Relaxed crystal structures

Sr2MgPd2 (Immm), relaxed in r2SCAN:
{"group": "Immm", "cell": {"a": 9.517, "b": 6.081, "c": 4.431}, "sites": [["Mg", "2a", 0, 0, 0], ["Sr", "4f", 0.1974, 0.5, 0], ["Pd", "4h", 0, 0.2588, 0.5]]}

Mg3Pd3Sn4 (Im-3m), relaxed in r2SCAN:
{"group": "Im-3m", "cell": {"a": 9.43}, "sites": [["Pd", "12e", 0.3462, 0, 0], ["Mg", "12d", 0.25, 0, 0.5], ["Sn", "16f", 0.1642, 0.1642, 0.1642]]}

Ba2Mg15Pd2 (R-3m), relaxed in r2SCAN:
{"group": "R-3m", "cell": {"a": 10.372, "c": 15.175}, "sites": [["Ba", "6c", 0, 0, 0.3398], ["Pd", "6c", 0, 0, 0.0972], ["Mg", "9d", 0.5, 0, 0.5], ["Mg", "18f", 0.2765, 0, 0], ["Mg", "18h", 0.5087, 0.4913, 0.1525]]}

La4Mg2PdGe3 (Immm), relaxed in r2SCAN:
{"group": "Immm", "cell": {"a": 11.006, "b": 10.765, "c": 8.791}, "sites": [["Pd", "4e", 0.1287, 0, 0], ["Ge", "4f", 0.3827, 0.5, 0], ["Ge", "4g", 0, 0.3852, 0], ["Ge", "4h", 0, 0.3795, 0.5], ["Mg", "8n", 0.2538, 0.2493, 0], ["La", "8m", 0.3215, 0, 0.2472], ["La", "8l", 0, 0.177, 0.2422]]}

Sr6MgPdHg2 (Immm), relaxed in r2SCAN:
{"group": "Immm", "cell": {"a": 12.423, "b": 12.426, "c": 9.365}, "sites": [["Pd", "4e", 0.1425, 0, 0], ["Mg", "4f", 0.3771, 0.5, 0], ["Hg", "4g", 0, 0.3766, 0], ["Hg", "4h", 0, 0.3422, 0.5], ["Sr", "8n", 0.2462, 0.2479, 0], ["Sr", "8m", 0.3392, 0, 0.2299], ["Sr", "8l", 0, 0.1542, 0.2186]]}

Sr4Mg2PdGe3 (Immm), relaxed in r2SCAN:
{"group": "Immm", "cell": {"a": 10.867, "b": 10.817, "c": 9.32}, "sites": [["Pd", "4e", 0.1316, 0, 0], ["Ge", "4f", 0.3834, 0.5, 0], ["Ge", "4g", 0, 0.3834, 0], ["Ge", "4h", 0, 0.3783, 0.5], ["Mg", "8n", 0.26, 0.2529, 0], ["Sr", "8m", 0.3245, 0, 0.2481], ["Sr", "8l", 0, 0.1731, 0.2359]]}

Sr2MgGe2 (P4/mbm), no spin, relaxed in r2SCAN:
{"group": "P4/mbm", "cell": {"a": 7.545, "c": 4.849}, "sites": [["Mg", "2a", 0, 0, 0], ["Sr", "4h", 0.1724, 0.6724, 0.5], ["Ge", "4g", 0.3785, 0.8785, 0]]}

La4Mg2PdAl3 (Immm), relaxed in r2SCAN:
{"group": "Immm", "cell": {"a": 10.971, "b": 11.172, "c": 9.027}, "sites": [["Pd", "4e", 0.1337, 0, 0], ["Al", "4f", 0.3805, 0.5, 0], ["Al", "4g", 0, 0.385, 0], ["Al", "4h", 0, 0.3672, 0.5], ["Mg", "8n", 0.2542, 0.2594, 0], ["La", "8m", 0.322, 0, 0.2373], ["La", "8l", 0, 0.1662, 0.2312]]}

La4Mg2PdSi3 (Immm), relaxed in r2SCAN:
{"group": "Immm", "cell": {"a": 10.919, "b": 10.628, "c": 8.797}, "sites": [["Pd", "4e", 0.1285, 0, 0], ["Si", "4f", 0.3886, 0.5, 0], ["Si", "4g", 0, 0.39, 0], ["Si", "4h", 0, 0.3859, 0.5], ["Mg", "8n", 0.2561, 0.2505, 0], ["La", "8m", 0.322, 0, 0.2497], ["La", "8l", 0, 0.1783, 0.2431]]}

La5MgPdSi3 (Imm2), relaxed in r2SCAN:
{"group": "Imm2", "cell": {"a": 11.185, "b": 8.955, "c": 10.727}, "sites": [["Pd", "4c", 0.1239, 0, 0.006], ["Si", "4c", 0.389, 0, 0.5099], ["Si", "2a", 0, 0, 0.3919], ["Si", "2a", 0, 0, 0.6146], ["Si", "2b", 0, 0.5, 0.3877], ["Si", "2b", 0, 0.5, 0.6106], ["Mg", "4c", 0.2568, 0, 0.246], ["La", "4c", 0.2383, 0, 0.7664], ["La", "8e", 0.3248, 0.2554, 0.0027], ["La", "4d", 0, 0.233, 0.1774], ["La", "4d", 0, 0.2669, 0.8234]]}

La5MgPdSi3 (Imm2), no spin, relaxed in r2SCAN:
{"group": "Imm2", "cell": {"a": 10.745, "b": 8.906, "c": 11.264}, "sites": [["Pd", "2a", 0, 0, 0.115], ["Pd", "2a", 0, 0, 0.8639], ["La", "4c", 0.2417, 0, 0.2368], ["Mg", "4c", 0.2486, 0, 0.7271], ["Si", "2b", 0, 0.5, 0.8771], ["Si", "2b", 0, 0.5, 0.095], ["Si", "4c", 0.3899, 0, 0.9939], ["Si", "4c", 0.1121, 0, 0.4831], ["La", "4d", 0, 0.2696, 0.3118], ["La", "4d", 0, 0.2379, 0.6635], ["La", "8e", 0.1767, 0.2481, 0.9827]]}

La4Mg2PdZn3 (Immm), relaxed in r2SCAN:
{"group": "Immm", "cell": {"a": 10.942, "b": 11.304, "c": 8.553}, "sites": [["Pd", "4e", 0.1347, 0, 0], ["Zn", "4f", 0.3813, 0.5, 0], ["Zn", "4g", 0, 0.3817, 0], ["Zn", "4h", 0, 0.3607, 0.5], ["Mg", "8n", 0.2541, 0.2575, 0], ["La", "8m", 0.3259, 0, 0.238], ["La", "8l", 0, 0.1668, 0.2305]]}
